Relaxed point defects in Zr2Si (I4/mcm)

Each is one defect in a periodic cell, named by the atoms that it adds and removes. Nearby atoms may have rearranged, and its site needn't be the most stable one. Unless it was free, the lattice is the bulk crystal's, which may come from another functional.

One Zr vacancy (Si16Zr31, net moment 2.1 μB), relaxed in r2SCAN:
47
Lattice="0 0 10.5958 6.6285 -6.6285 -5.2979 6.6285 6.6285 5.2979" pbc="T T T"
Si 6.622 -6.611 -3.982
Zr 7.679 -4.374 -2.615
Si 3.317 -3.311 -1.327
Zr 5.58 -4.362 0
Zr 7.677 -2.266 0
Zr 4.365 -1.039 0
Zr 10.984 -1.045 0
Si 3.317 -3.311 1.327
Si 6.621 0.012 1.32
Zr 7.679 -4.374 2.615
Zr 5.569 -2.263 2.615
Zr 2.263 -1.051 2.649
Zr 4.353 1.038 2.649
Zr 8.879 -1.064 2.651
Zr 10.981 1.039 2.651
Zr 7.672 2.266 2.651
Si 6.622 -6.611 3.982
Si 3.332 -3.321 3.982
Si 9.919 -3.312 3.976
Si 0.003 0.003 3.971
Si 6.631 -0.024 3.976
Si 3.327 3.307 3.978
Zr 5.641 -4.302 5.298
Zr 4.361 -1.046 5.298
Zr 11.011 -1.048 5.298
Zr 2.275 1.051 5.298
Zr 8.895 1.068 5.298
Zr 5.593 2.241 5.298
Zr 7.674 4.364 5.298
Si 3.332 -3.321 6.614
Si 9.919 -3.312 6.62
Si 0.003 0.003 6.625
Si 6.631 -0.024 6.62
Si 3.327 3.307 6.618
Zr 2.263 -1.051 7.947
Zr 8.879 -1.064 7.945
Zr 4.353 1.038 7.947
Zr 10.981 1.039 7.945
Zr 7.672 2.266 7.945
Zr 5.58 4.357 7.948
Zr 5.569 -2.263 7.981
Si 6.621 0.012 9.276
Zr 2.268 1.046 10.596
Zr 8.898 1.041 10.596
Zr 5.555 2.278 10.596
Zr 7.678 4.36 10.596
Zr 5.58 4.357 13.243

One Si vacancy (Si15Zr32), relaxed in r2SCAN:
47
Lattice="0 0 10.5958 6.6285 -6.6285 -5.2979 6.6285 6.6285 5.2979" pbc="T T T"
Zr 7.673 -4.39 -2.622
Si 3.315 -3.314 -1.324
Zr 5.582 -4.353 0.003
Zr 7.678 -2.27 -0.006
Zr 4.341 -1.032 -0.002
Zr 11.019 -1.045 -0.027
Si 3.302 -3.302 1.324
Si 6.628 0 1.324
Zr 7.675 -4.353 2.646
Zr 5.579 -2.27 2.655
Zr 2.238 -1.045 2.676
Zr 8.916 -1.032 2.651
Zr 4.341 1.032 2.651
Zr 11.019 1.045 2.676
Zr 7.678 2.27 2.655
Si 3.314 -3.315 3.973
Si 0 0 4.032
Si 6.628 0 3.973
Si 3.315 3.314 3.973
Zr 5.583 -4.39 5.271
Zr 7.66 -2.287 5.296
Zr 4.359 -1.05 5.292
Zr 10.982 -1.047 5.301
Zr 2.275 1.047 5.301
Zr 8.898 1.05 5.292
Zr 5.596 2.287 5.296
Zr 7.673 4.39 5.271
Si 3.326 -3.326 6.622
Si 0 0 6.622
Si 6.628 0 6.622
Si 3.326 3.326 6.622
Zr 5.596 -2.287 7.949
Zr 2.275 -1.047 7.944
Zr 10.982 1.047 7.944
Zr 7.66 2.287 7.949
Zr 8.898 -1.05 7.953
Zr 4.359 1.05 7.953
Zr 5.583 4.39 7.974
Si 0 0 9.213
Si 6.628 0 9.271
Si 3.314 3.315 9.271
Zr 2.238 1.045 10.569
Zr 8.916 1.032 10.594
Zr 5.579 2.27 10.59
Zr 7.675 4.353 10.599
Si 3.302 3.302 11.92
Zr 5.582 4.353 13.242
